Relaxed structures: P42/mnm MgF2(110) on Pm-3m KMgF3(100)

4 cells of MgF2(110) on 5 of KMgF3(100), with [1-1-2] along [012]; the film is strained by +3.2% and −3.7% in the plane and −0.6% along its normal. The learned potential PET-MAD placed the film on the substrate, for up to three pairs of terminations. DFT then relaxed up to 6 Å on each side of the interface, with the rest of the substrate held and the rest of the film rigid, and the same atoms of each slab alone.

The interface (171 F, 25 K and 73 Mg atoms), relaxed in r2SCAN+rVV10:
269
Lattice="3.95 7.9 0 -7.9 3.95 0 0 0 51.84" pbc="T T F"
F -1.979 1.975 6.798
F -5.929 5.925 6.798
F -1.979 5.925 6.798
F 1.971 5.925 6.798
F -1.979 9.875 6.798
K -3.951 3.949 6.873
K -0.001 3.949 6.873
K -3.951 7.899 6.873
K -0.001 7.899 6.873
K 3.949 7.899 6.873
Mg -1.978 1.975 8.777
F -0.002 1.975 8.792
F -5.926 3.95 8.793
F -1.976 3.95 8.793
F 1.974 3.95 8.793
Mg -5.928 5.925 8.777
F -3.952 5.925 8.792
Mg -1.978 5.925 8.777
F -0.002 5.925 8.792
Mg 1.972 5.925 8.777
F -1.976 7.9 8.793
F 1.974 7.9 8.793
F -3.952 9.875 8.792
Mg -1.978 9.875 8.777
F -0.002 9.875 8.792
F -1.977 1.975 10.77
K -3.953 3.946 10.781
K -0.003 3.946 10.781
F -5.927 5.925 10.77
F -1.977 5.925 10.77
F 1.973 5.925 10.77
K -3.953 7.896 10.781
K -0.003 7.896 10.781
K 3.947 7.896 10.781
F -1.977 9.875 10.77
F -3.95 1.975 12.755
Mg -1.975 1.975 12.755
F 0 1.975 12.755
F -5.925 3.95 12.755
F -1.975 3.95 12.755
F 1.975 3.95 12.755
Mg -5.925 5.925 12.755
F -3.95 5.925 12.755
Mg -1.975 5.925 12.755
F 0 5.925 12.755
Mg 1.975 5.925 12.755
F -1.975 7.9 12.755
F 1.975 7.9 12.755
F -3.95 9.875 12.755
Mg -1.975 9.875 12.755
K 0 0 14.73
F -1.975 1.975 14.73
K -3.95 3.95 14.73
K 0 3.95 14.73
F -5.925 5.925 14.73
F -1.975 5.925 14.73
F 1.975 5.925 14.73
K -3.95 7.9 14.73
K 0 7.9 14.73
F -1.975 9.875 14.73
F -3.95 1.975 16.705
Mg -1.975 1.975 16.705
F 0 1.975 16.705
F -5.925 3.95 16.705
F -1.975 3.95 16.705
F 1.975 3.95 16.705
Mg -5.925 5.925 16.705
F -3.95 5.925 16.705
Mg -1.975 5.925 16.705
F 0 5.925 16.705
Mg 1.975 5.925 16.705
F -1.975 7.9 16.705
F 1.975 7.9 16.705
F -3.95 9.875 16.705
Mg -1.975 9.875 16.705
K 0 0 18.68
F -1.975 1.975 18.68
K -3.95 3.95 18.68
K 0 3.95 18.68
F -5.925 5.925 18.68
F -1.975 5.925 18.68
F 1.975 5.925 18.68
K -3.95 7.9 18.68
K 0 7.9 18.68
F -1.975 9.875 18.68
Mg -1.958 1.968 20.646
F 0.012 1.979 20.61
F -0.009 5.917 20.609
Mg 1.962 5.929 20.646
F 1.976 7.898 20.604
F -3.943 1.971 20.658
F -5.916 3.948 20.666
F -1.987 3.958 20.688
Mg -5.936 5.917 20.715
F -3.949 5.922 20.746
Mg -1.962 5.93 20.715
F -5.91 7.888 20.686
F -1.982 7.899 20.663
F -3.955 9.876 20.658
Mg -1.974 9.873 20.655
F -1.844 1.902 22.593
K -3.938 3.93 22.597
K 0.001 3.948 22.606
F 1.848 5.992 22.592
K -3.958 7.909 22.59
K -0.001 7.92 22.602
F -1.973 9.87 22.633
K -3.939 11.823 22.611
F -6.092 5.833 22.78
F -1.8 6.014 22.779
F -3.945 5.92 24.244
F -4.016 2.032 24.366
F -1.853 3.762 24.352
F 1.855 4.13 24.352
F 1.979 7.895 24.356
F -3.881 9.796 24.364
Mg -2.108 1.895 24.562
Mg 2.112 5.996 24.562
Mg -1.974 9.861 24.628
Mg -5.723 6.273 24.85
Mg -2.166 5.575 24.852
F 0.39 2.183 25.545
F -6.094 3.677 25.483
F -0.374 5.697 25.543
F -1.804 8.14 25.478
F -2.3 1.572 26.431
F -3.28 4.6 26.366
F 2.316 6.311 26.431
F -4.609 7.231 26.366
F -3.141 9.507 27.413
F -0.793 10.219 27.415
Mg 0.402 2.416 27.531
Mg -6.375 3.47 27.483
Mg -0.387 5.462 27.53
Mg -1.511 8.357 27.483
F -0.152 0.509 27.6
Mg -2.953 3.011 27.606
F -1.151 3.63 27.583
F 1.166 4.248 27.582
F -5.766 5.332 27.584
F -2.119 6.495 27.583
F 0.167 7.37 27.599
Mg 1.982 7.89 27.646
Mg -4.933 8.819 27.606
Mg -3.943 5.914 27.693
F -2.456 1.509 28.885
F -3.519 4.401 28.894
F 2.469 6.369 28.885
F -4.368 7.427 28.894
F 0.47 2.438 29.522
F -6.374 3.424 29.494
F -0.45 5.44 29.522
F -1.506 8.403 29.494
Mg -2.45 1.478 30.833
F -4.111 2.557 30.839
F -1.799 3.353 30.819
Mg 0.009 3.939 30.8
Mg -3.458 4.426 30.845
F 1.817 4.525 30.82
Mg -6.903 4.917 30.791
F -5.104 5.538 30.808
F -2.779 6.289 30.806
Mg 2.468 6.4 30.832
Mg -0.979 6.91 30.791
Mg -4.424 7.402 30.845
F 0.823 7.515 30.811
F 3.144 8.262 30.808
F -3.771 9.27 30.837
Mg -1.966 9.863 30.802
F 0.502 2.457 32.089
F -6.411 3.444 32.089
F -0.486 5.419 32.089
F -1.473 8.382 32.089
F -2.458 1.471 32.781
F -3.445 4.434 32.781
F 2.48 6.409 32.781
F -4.433 7.396 32.781
F -0.163 0.593 34.049
Mg 0.503 2.458 34.047
Mg -2.953 2.952 34.047
Mg -6.41 3.445 34.047
F -1.15 3.556 34.049
F 1.169 4.322 34.044
F -5.744 5.309 34.044
Mg -0.484 5.42 34.047
Mg -3.941 5.914 34.047
F -2.138 6.518 34.049
F 0.181 7.284 34.044
Mg 1.984 7.889 34.047
Mg -1.472 8.383 34.047
Mg -4.928 8.877 34.047
F -3.125 9.481 34.049
F -0.806 10.247 34.044
F -2.461 1.469 35.312
F -3.448 4.432 35.312
F 2.477 6.407 35.312
F -4.436 7.394 35.312
F 0.505 2.458 36.005
F -6.408 3.446 36.005
F -0.483 5.421 36.005
F -1.47 8.383 36.005
Mg -2.459 1.47 37.27
F -4.112 2.568 37.273
F -1.794 3.335 37.268
Mg 0.009 3.939 37.27
Mg -3.447 4.433 37.27
F 1.812 4.543 37.273
Mg -6.903 4.927 37.27
F -5.1 5.531 37.273
F -2.781 6.297 37.268
Mg 2.478 6.408 37.27
Mg -0.978 6.902 37.27
Mg -4.434 7.396 37.27
F 0.825 7.506 37.273
F 3.144 8.272 37.268
F -3.769 9.259 37.268
Mg -1.966 9.864 37.27
F 0.502 2.457 38.536
F -6.411 3.444 38.536
F -0.486 5.419 38.536
F -1.473 8.382 38.536
F -2.458 1.471 39.228
F -3.445 4.434 39.228
F 2.48 6.409 39.228
F -4.433 7.396 39.228
F -0.167 0.588 40.505
Mg 0.501 2.457 40.547
Mg -2.954 2.951 40.455
Mg -6.411 3.445 40.547
F -1.155 3.55 40.505
F 1.172 4.326 40.505
F -5.741 5.313 40.505
Mg -0.486 5.419 40.547
Mg -3.942 5.914 40.455
F -2.142 6.513 40.505
F 0.184 7.288 40.505
Mg 1.983 7.889 40.455
Mg -1.474 8.382 40.547
Mg -4.929 8.877 40.455
F -3.13 9.476 40.505
F -0.803 10.251 40.505
F -2.457 1.471 41.741
F -3.445 4.433 41.741
F 2.48 6.408 41.741
F -4.432 7.396 41.741
F 0.5 2.458 42.513
F -6.412 3.445 42.513
F -0.487 5.42 42.513
F -1.475 8.383 42.513
Mg -2.462 1.471 43.64
Mg -3.449 4.434 43.64
Mg 2.475 6.408 43.64
Mg -4.437 7.396 43.64
F -4.073 2.579 43.849
F 1.852 4.554 43.849
F -5.061 5.541 43.849
F 0.865 7.516 43.849
F -1.836 3.326 43.865
Mg 0.008 3.942 43.93
Mg -6.905 4.929 43.93
F -2.823 6.288 43.865
Mg -0.98 6.904 43.93
F 3.102 8.263 43.865
F -3.811 9.251 43.865
Mg -1.967 9.867 43.93
F 0.509 2.462 45.052
F -6.403 3.45 45.052
F -0.478 5.425 45.052
F -1.466 8.387 45.052

The strained slab of P42/mnm MgF2(110) alone (96 F and 48 Mg atoms), relaxed in r2SCAN+rVV10:
144
Lattice="3.95 7.9 0 -7.9 3.95 0 0 0 32" pbc="T T F"
F -2.325 1.512 6.611
F -3.311 4.475 6.612
F 2.615 6.45 6.611
F -4.3 7.437 6.612
Mg -2.946 2.951 7.712
F 1.122 4.308 7.654
F -5.79 5.294 7.654
Mg -3.933 5.913 7.712
F 0.134 7.268 7.654
Mg 1.992 7.889 7.712
Mg -4.92 8.877 7.713
F -0.854 10.232 7.654
F -0.125 0.6 7.958
Mg 0.511 2.458 8.004
Mg -6.403 3.445 8.004
F -1.112 3.561 7.958
Mg -0.478 5.419 8.004
F -2.1 6.525 7.958
Mg -1.464 8.382 8.004
F -3.087 9.486 7.958
F -2.557 1.435 9.136
F -3.543 4.397 9.136
F 2.381 6.373 9.137
F -4.531 7.361 9.136
F 0.575 2.478 9.909
F -6.338 3.466 9.909
F -0.413 5.441 9.909
F -1.4 8.403 9.909
Mg -2.459 1.468 11.102
F -1.778 3.34 11.1
Mg -3.446 4.43 11.102
F -2.765 6.303 11.1
Mg 2.479 6.405 11.102
Mg -4.434 7.393 11.102
F 3.159 8.278 11.1
F -3.753 9.265 11.1
F -4.101 2.566 11.19
Mg 0.025 3.941 11.192
F 1.824 4.541 11.19
Mg -6.888 4.928 11.192
F -5.088 5.528 11.19
Mg -0.963 6.903 11.192
F 0.837 7.503 11.19
Mg -1.95 9.866 11.192
F 0.503 2.455 12.424
F -6.409 3.442 12.424
F -0.484 5.417 12.424
F -1.472 8.38 12.424
F -2.456 1.469 13.116
F -3.444 4.431 13.116
F 2.481 6.406 13.116
F -4.431 7.394 13.116
F -0.161 0.591 14.384
Mg 0.505 2.456 14.382
Mg -2.951 2.949 14.382
Mg -6.408 3.443 14.382
F -1.148 3.554 14.384
F 1.171 4.32 14.38
F -5.742 5.307 14.38
Mg -0.483 5.418 14.382
Mg -3.939 5.912 14.382
F -2.136 6.516 14.384
F 0.183 7.282 14.38
Mg 1.986 7.887 14.382
Mg -1.47 8.381 14.382
Mg -4.926 8.874 14.382
F -3.123 9.479 14.384
F -0.805 10.245 14.38
F -2.459 1.467 15.648
F -3.446 4.43 15.648
F 2.478 6.405 15.648
F -4.434 7.392 15.648
F 0.506 2.456 16.34
F -6.406 3.444 16.34
F -0.481 5.419 16.34
F -1.469 8.381 16.34
Mg -2.458 1.468 17.605
F -4.111 2.566 17.608
F -1.792 3.332 17.603
Mg 0.011 3.937 17.605
Mg -3.445 4.431 17.605
F 1.814 4.541 17.608
Mg -6.901 4.924 17.605
F -5.098 5.529 17.608
F -2.78 6.295 17.603
Mg 2.48 6.406 17.605
Mg -0.976 6.899 17.605
Mg -4.433 7.393 17.605
F 0.827 7.504 17.608
F 3.146 8.27 17.603
F -3.767 9.257 17.603
Mg -1.964 9.862 17.605
F 0.503 2.455 18.871
F -6.409 3.442 18.871
F -0.484 5.417 18.871
F -1.472 8.38 18.871
F -2.456 1.469 19.563
F -3.444 4.431 19.563
F 2.481 6.406 19.563
F -4.431 7.394 19.563
F -0.166 0.586 20.84
Mg -2.952 2.949 20.79
F -1.153 3.548 20.84
F 1.173 4.324 20.84
F -5.739 5.311 20.84
Mg -3.94 5.912 20.79
F -2.141 6.511 20.84
F 0.186 7.286 20.84
Mg 1.985 7.887 20.79
Mg -4.928 8.874 20.79
F -3.128 9.473 20.84
F -0.802 10.249 20.84
Mg 0.503 2.455 20.882
Mg -6.409 3.442 20.882
Mg -0.484 5.417 20.882
Mg -1.472 8.38 20.882
F -2.456 1.469 22.076
F -3.443 4.431 22.076
F 2.482 6.406 22.076
F -4.431 7.394 22.076
F 0.502 2.456 22.848
F -6.41 3.443 22.848
F -0.486 5.418 22.848
F -1.473 8.381 22.848
Mg -2.46 1.469 23.975
Mg -3.448 4.431 23.975
Mg 2.477 6.406 23.975
Mg -4.435 7.394 23.975
F -4.071 2.577 24.184
F -1.834 3.323 24.2
F 1.854 4.552 24.184
F -5.059 5.539 24.184
F -2.822 6.286 24.2
F 0.866 7.514 24.184
F 3.103 8.261 24.2
F -3.809 9.248 24.2
Mg 0.01 3.94 24.265
Mg -6.903 4.927 24.265
Mg -0.978 6.902 24.265
Mg -1.966 9.865 24.265
F 0.511 2.46 25.387
F -6.402 3.448 25.387
F -0.477 5.423 25.387
F -1.464 8.385 25.387

The interface (171 F, 25 K and 73 Mg atoms), relaxed in r2SCAN+rVV10:
269
Lattice="3.95 7.9 0 -7.9 3.95 0 0 0 51.84" pbc="T T F"
F -3.953 1.976 6.537
F -0.003 1.976 6.537
F -5.934 3.95 6.537
F -1.984 3.95 6.537
F 1.966 3.949 6.537
F -3.953 5.926 6.537
F -0.003 5.926 6.537
F -1.984 7.899 6.537
F 1.966 7.899 6.537
F -3.953 9.876 6.537
Mg -1.979 1.976 6.646
Mg -5.929 5.926 6.646
Mg -1.979 5.926 6.646
Mg 1.971 5.926 6.646
Mg -1.979 9.876 6.646
K -3.953 3.949 8.53
K -0.003 3.949 8.53
K -3.953 7.899 8.53
K -0.003 7.899 8.53
K 3.947 7.899 8.53
F -1.976 1.975 8.585
F -5.926 5.925 8.585
F -1.976 5.925 8.585
F 1.974 5.925 8.585
F -1.976 9.875 8.585
Mg -1.974 1.976 10.566
F -0.002 1.974 10.558
F -5.929 3.951 10.559
F -1.979 3.95 10.559
F 1.971 3.95 10.559
Mg -5.924 5.926 10.566
F -3.952 5.925 10.558
Mg -1.974 5.926 10.566
F -0.002 5.924 10.558
Mg 1.976 5.926 10.566
F -1.979 7.901 10.559
F 1.971 7.901 10.559
F -3.952 9.874 10.558
Mg -1.974 9.876 10.566
F -0.002 9.874 10.558
K 0 0 12.547
F -1.975 1.975 12.547
K -3.95 3.95 12.547
K 0 3.95 12.547
F -5.925 5.925 12.547
F -1.975 5.925 12.547
F 1.975 5.925 12.547
K -3.95 7.9 12.547
K 0 7.9 12.547
F -1.975 9.875 12.547
F -3.95 1.975 14.522
Mg -1.975 1.975 14.522
F 0 1.975 14.522
F -5.925 3.95 14.522
F -1.975 3.95 14.522
F 1.975 3.95 14.522
Mg -5.925 5.925 14.522
F -3.95 5.925 14.522
Mg -1.975 5.925 14.522
F 0 5.925 14.522
Mg 1.975 5.925 14.522
F -1.975 7.9 14.522
F 1.975 7.9 14.522
F -3.95 9.875 14.522
Mg -1.975 9.875 14.522
K 0 0 16.497
F -1.975 1.975 16.497
K -3.95 3.95 16.497
K 0 3.95 16.497
F -5.925 5.925 16.497
F -1.975 5.925 16.497
F 1.975 5.925 16.497
K -3.95 7.9 16.497
K 0 7.9 16.497
F -1.975 9.875 16.497
F -3.95 1.975 18.472
Mg -1.975 1.975 18.472
F 0 1.975 18.472
F -5.925 3.95 18.472
F -1.975 3.95 18.472
F 1.975 3.95 18.472
Mg -5.925 5.925 18.472
F -3.95 5.925 18.472
Mg -1.975 5.925 18.472
F 0 5.925 18.472
Mg 1.975 5.925 18.472
F -1.975 7.9 18.472
F 1.975 7.9 18.472
F -3.95 9.875 18.472
Mg -1.975 9.875 18.472
K 0.014 3.93 20.449
F -1.988 5.929 20.432
F 1.922 5.929 20.446
K -0.001 0 20.458
F -2.015 2.031 20.466
K -3.98 3.92 20.467
F -5.866 5.913 20.454
K -3.972 7.92 20.453
K 0.018 7.934 20.465
F -1.949 9.827 20.473
F -0.005 1.983 22.311
Mg -1.982 5.931 22.337
F -3.958 9.868 22.338
F -5.922 3.929 22.411
F 1.97 3.945 22.382
Mg 1.965 5.933 22.431
F 1.954 7.92 22.386
Mg -1.962 2.006 22.487
F -1.983 4.013 22.547
Mg -5.937 5.912 22.454
F -0.052 5.928 22.515
F -1.985 7.85 22.549
Mg -2.002 9.851 22.503
F -0.01 9.877 22.501
F -3.912 5.922 22.564
F 2.046 5.931 24.335
K 3.886 7.886 24.314
F -1.811 2.008 24.425
F -6.073 5.9 24.369
K -4.037 3.856 24.479
K 0.164 3.994 24.48
K -4.078 7.876 24.493
K 0.049 7.99 24.49
F -2.138 9.859 24.472
F -1.761 6.127 25.608
F -5.764 8.092 26.536
F -3.813 2.225 26.638
F -4.58 5.172 26.644
F 1.232 7.252 26.62
Mg -1.793 6.156 27.521
F -4.336 10.246 27.621
F 0.853 2.068 27.709
F -0.108 5.023 27.668
Mg 1.706 5.686 27.651
Mg -5.206 6.658 27.722
F -3.412 7.387 27.651
F -1.405 1.376 27.816
F -6.069 3.157 27.82
Mg -4.209 3.708 27.846
F -2.365 4.239 27.815
F -1.113 8.043 27.772
Mg 0.707 8.666 27.811
Mg -2.685 9.17 27.917
Mg -0.74 3.215 27.988
Mg -7.715 4.195 28.009
F -4.745 5.213 29.136
F 1.273 7.154 29.111
F -5.716 8.156 29.077
F -3.751 2.218 29.158
F -1.776 6.172 29.724
F -2.759 9.165 29.83
F -0.735 3.201 29.874
F -7.7 4.196 29.887
F -2.082 1.134 31.104
Mg -3.739 2.224 31.106
F -5.392 3.327 31.104
F -3.068 4.094 31.089
Mg -1.277 4.729 31.073
Mg -4.718 5.198 31.087
F 0.533 5.3 31.086
F 2.86 6.063 31.105
F -6.377 6.284 31.103
F -4.057 7.067 31.088
Mg 1.208 7.159 31.07
Mg -2.247 7.632 31.056
Mg -5.716 8.153 31.058
F -0.452 8.25 31.084
Mg -0.281 1.738 31.173
Mg -3.239 10.609 31.16
F -0.774 3.214 32.373
F -7.687 4.202 32.373
F -1.762 6.176 32.373
F -2.749 9.139 32.373
F -3.734 2.228 33.065
F -4.721 5.191 33.065
F 1.204 7.166 33.065
F -5.709 8.153 33.065
F -1.439 1.351 34.333
F 0.88 2.117 34.328
F -6.032 3.104 34.328
Mg -0.773 3.215 34.331
Mg -4.229 3.709 34.33
Mg -7.686 4.203 34.331
F -2.426 4.313 34.333
F -0.107 5.079 34.328
Mg 1.696 5.684 34.33
Mg -1.761 6.178 34.331
Mg -5.217 6.671 34.33
F -3.414 7.276 34.333
F -1.095 8.042 34.328
Mg 0.708 8.646 34.33
Mg -2.748 9.14 34.331
F -4.401 10.238 34.333
F -3.737 2.227 35.596
F -4.724 5.189 35.596
F 1.201 7.164 35.596
F -5.712 8.152 35.596
F -0.771 3.216 36.288
F -7.684 4.203 36.288
F -1.759 6.178 36.288
F -2.747 9.141 36.288
F -2.082 1.129 37.552
Mg -0.279 1.734 37.554
Mg -3.736 2.228 37.554
F -5.389 3.326 37.556
F -3.07 4.092 37.552
Mg -1.267 4.696 37.554
Mg -4.723 5.19 37.554
F 0.536 5.301 37.556
F 2.855 6.067 37.552
F -6.376 6.288 37.556
F -4.057 7.054 37.552
Mg 1.202 7.165 37.554
Mg -2.254 7.659 37.554
Mg -5.711 8.153 37.554
F -0.451 8.263 37.556
Mg -3.242 10.621 37.554
F -0.774 3.214 38.82
F -7.687 4.202 38.82
F -1.762 6.176 38.82
F -2.749 9.139 38.82
F -3.734 2.228 39.512
F -4.721 5.191 39.512
F 1.204 7.166 39.512
F -5.709 8.153 39.512
Mg -4.23 3.709 40.739
Mg 1.695 5.684 40.739
Mg -5.218 6.671 40.739
Mg 0.707 8.646 40.739
F -1.443 1.345 40.789
F 0.883 2.12 40.789
F -6.029 3.108 40.789
Mg -0.775 3.214 40.831
Mg -7.687 4.202 40.831
F -2.431 4.308 40.789
F -0.104 5.083 40.789
Mg -1.762 6.177 40.831
F -3.418 7.27 40.789
F -1.092 8.046 40.789
Mg -2.75 9.139 40.831
F -4.406 10.233 40.789
F -3.733 2.228 42.025
F -4.721 5.191 42.025
F 1.204 7.165 42.025
F -5.708 8.153 42.025
F -0.776 3.215 42.797
F -7.688 4.203 42.797
F -1.763 6.178 42.797
F -2.751 9.14 42.797
Mg -3.738 2.228 43.924
Mg -4.726 5.191 43.924
Mg 1.199 7.166 43.924
Mg -5.713 8.153 43.924
F -2.124 1.12 44.149
F -5.349 3.336 44.133
F -3.112 4.083 44.149
F 0.576 5.311 44.133
F 2.813 6.058 44.149
F -6.337 6.298 44.133
F -4.099 7.045 44.149
F -0.412 8.274 44.133
Mg -0.281 1.737 44.214
Mg -1.268 4.699 44.214
Mg -2.256 7.662 44.214
Mg -3.243 10.624 44.214
F -0.767 3.22 45.336
F -7.679 4.207 45.336
F -1.754 6.182 45.336
F -2.742 9.145 45.336
